Relaxed surfaces of BeRuTi2 (P4/mmm)

Miller indices refer to the conventional cell with roughly a = 3.0 Å, c = 5.9 Å. A slab's termination, or an adsorbate's site, needn't be the most stable one. Unless it was free, the lattice is the bulk crystal's, which may come from another functional.

A (102) slab (7 Be, 7 Ru and 14 Ti atoms), relaxed in r2SCAN:
28
Lattice="3.043 0 0 0 8.4616 0 0 0 27.4569" pbc="T T F"
Ti 1.522 0.068 7.315
Ti 1.522 4.191 7.33
Be 0 6.424 7.519
Ru 0 2.211 7.599
Be 0 4.094 9.432
Ti 1.522 6.16 9.46
Ru 0 8.302 9.454
Ti 1.522 2.031 9.578
Ti 1.522 3.981 11.581
Ru 0 6.141 11.613
Ti 1.522 8.272 11.641
Be 0 1.904 11.656
Ti 1.522 1.779 13.696
Ru 0 3.937 13.728
Be 0 8.168 13.728
Ti 1.522 6.095 13.761
Ru 0 1.734 15.843
Be 0 5.971 15.801
Ti 1.522 8.064 15.816
Ti 1.522 3.893 15.876
Ti 1.522 5.843 17.879
Ti 1.522 1.715 17.997
Be 0 3.78 18.025
Ru 0 8.035 18.003
Be 0 1.451 19.938
Ru 0 5.664 19.858
Ti 1.522 3.684 20.127
Ti 1.522 7.807 20.142

A (001) slab (3 Be, 3 Ru and 6 Ti atoms), relaxed in r2SCAN with the first 6 atoms held:
12
Lattice="3.043 0 0 0 3.043 0 0 0 30.9163" pbc="T T F"
Ti 1.522 1.522 11.809
Be 0 0 13.229
Ti 1.522 1.522 14.648
Ru 0 0 16.168
Ti 1.522 1.522 17.688
Be 0 0 19.107
Be 0 0 7.459
Ti 1.522 1.522 8.749
Ru 0 0 10.331
Ti 1.522 1.522 20.534
Ru 0 0 22.097
Ti 1.522 1.522 23.513

A (110) slab (7 Be, 7 Ru and 14 Ti atoms), relaxed in r2SCAN:
28
Lattice="4.3035 0 0 0 5.8786 0 0 0 27.6105" pbc="T T F"
Ti 2.152 1.548 7.306
Ti 2.152 4.33 7.306
Be 0 0 7.462
Ru 0 2.939 7.451
Be 2.152 0 9.434
Ti 0 1.436 9.504
Ru 2.152 2.939 9.512
Ti 0 4.443 9.504
Ti 2.152 1.409 11.649
Ti 2.152 4.469 11.649
Be 0 0 11.658
Ru 0 2.939 11.668
Be 2.152 0 13.805
Ti 0 1.42 13.805
Ru 2.152 2.939 13.805
Ti 0 4.459 13.805
Ru 0 2.939 15.942
Be 0 0 15.952
Ti 2.152 1.409 15.962
Ti 2.152 4.469 15.962
Ti 0 1.436 18.107
Ru 2.152 2.939 18.099
Ti 0 4.443 18.107
Be 2.152 0 18.177
Be 0 0 20.149
Ru 0 2.939 20.159
Ti 2.152 1.548 20.304
Ti 2.152 4.33 20.304

A (101) slab (12 Be, 12 Ru and 24 Ti atoms), relaxed in r2SCAN:
48
Lattice="3.043 0 0 0 13.239 0 0 0 30.9146" pbc="T T F"
Be 0 0.432 7.498
Ti 1.522 4.494 8.048
Ti 1.522 11.351 8.011
Ru 0 2.768 8.785
Ru 0 9.523 8.84
Ti 1.522 7.296 9.221
Ti 1.522 0.634 9.371
Be 0 5.274 9.944
Be 0 11.868 10.018
Ti 1.522 3.297 10.787
Ti 1.522 9.91 10.754
Ru 0 7.779 11.325
Ru 0 1.225 11.448
Ti 1.522 5.779 12.009
Ti 1.522 12.417 12.06
Be 0 3.84 12.795
Be 0 10.456 12.777
Ti 1.522 8.459 13.417
Ti 1.522 1.867 13.482
Ru 0 6.425 14.085
Ru 0 13.05 14.117
Ti 1.522 4.389 14.77
Ti 1.522 10.998 14.751
Be 0 9.022 15.416
Be 0 2.443 15.498
Ti 1.522 7.076 16.144
Ti 1.522 0.467 16.164
Ru 0 5.04 16.83
Ru 0 11.654 16.798
Ti 1.522 9.598 17.432
Ti 1.522 3.006 17.498
Be 0 1.01 18.137
Be 0 7.625 18.119
Ti 1.522 5.686 18.906
Ti 1.522 12.287 18.855
Ru 0 10.24 19.467
Ru 0 3.686 19.59
Ti 1.522 8.168 20.127
Ti 1.522 1.555 20.16
Be 0 12.836 20.897
Be 0 6.192 20.971
Ti 1.522 10.831 21.544
Ti 1.522 4.169 21.694
Ru 0 1.942 22.075
Ru 0 8.697 22.13
Ti 1.522 0.114 22.904
Ti 1.522 6.971 22.867
Be 0 11.033 23.416

A (103) slab (14 Be, 14 Ru and 28 Ti atoms), relaxed in r2SCAN:
56
Lattice="3.043 0 0 0 21.7163 0 0 0 26.2325" pbc="T T F"
Be 0 0.04 7.578
Ti 1.522 2.236 7.82
Ti 1.522 13.176 7.816
Ru 0 15.154 8.419
Ru 0 4.27 8.453
Ti 1.522 6.261 8.518
Ti 1.522 17.123 8.575
Be 0 19.343 9.021
Be 0 8.273 9.187
Ti 1.522 10.272 9.235
Ti 1.522 21.226 9.363
Ru 0 12.418 9.715
Ru 0 1.626 9.85
Ti 1.522 14.567 10.346
Ti 1.522 3.749 10.386
Be 0 5.792 10.577
Be 0 16.625 10.597
Ti 1.522 18.658 10.972
Ti 1.522 7.752 11.054
Ru 0 9.868 11.376
Ru 0 20.779 11.492
Ti 1.522 11.964 11.83
Ti 1.522 1.141 11.939
Be 0 3.163 12.406
Be 0 14.024 12.352
Ti 1.522 5.217 12.699
Ti 1.522 16.108 12.663
Ru 0 7.332 13.116
Ru 0 18.191 13.116
Ti 1.522 9.448 13.534
Ti 1.522 20.273 13.569
Be 0 11.502 13.827
Be 0 0.641 13.881
Ti 1.522 13.524 14.293
Ti 1.522 2.701 14.403
Ru 0 15.603 14.74
Ru 0 4.797 14.857
Ti 1.522 6.913 15.178
Ti 1.522 17.724 15.26
Be 0 19.757 15.635
Be 0 8.873 15.655
Ti 1.522 10.916 15.846
Ti 1.522 0.098 15.887
Ru 0 13.039 16.383
Ru 0 2.247 16.518
Ti 1.522 15.155 16.869
Ti 1.522 4.393 16.998
Be 0 6.392 17.046
Be 0 17.038 17.212
Ti 1.522 8.404 17.714
Ti 1.522 19.258 17.657
Ru 0 10.395 17.779
Ru 0 21.227 17.814
Ti 1.522 1.489 18.416
Ti 1.522 12.429 18.412
Be 0 14.625 18.654

A (114) slab (9 Be, 9 Ru and 18 Ti atoms), relaxed in r2SCAN:
36
Lattice="4.3035 0 0 0 10.423 0 0 0 24.4917" pbc="T T F"
Ti 0 4.329 7.48
Ti 0 9.488 7.453
Ru 0 1.892 7.678
Be 0 6.87 7.677
Ti 2.152 7.709 8.487
Ti 2.152 2.588 8.614
Be 2.152 5.223 8.585
Ru 2.152 10.254 8.613
Ti 0 0.771 9.83
Be 0 3.299 9.791
Ti 0 5.847 9.828
Ru 0 8.521 9.799
Ti 2.152 4.118 11.001
Ru 2.152 6.77 11.032
Be 2.152 1.559 11.05
Ti 2.152 9.386 11.057
Ti 0 2.336 12.198
Ru 0 4.973 12.246
Be 0 10.185 12.246
Ti 0 7.61 12.293
Ti 2.152 0.561 13.434
Be 2.152 8.388 13.441
Ru 2.152 3.177 13.46
Ti 2.152 5.828 13.49
Ru 0 1.425 14.693
Ti 0 4.099 14.663
Be 0 6.648 14.7
Ti 0 9.176 14.662
Be 2.152 4.723 15.907
Ti 2.152 7.359 15.878
Ru 2.152 10.116 15.878
Ti 2.152 2.238 16.004
Be 0 3.077 16.815
Ru 0 8.054 16.814
Ti 0 0.458 17.039
Ti 0 5.618 17.012
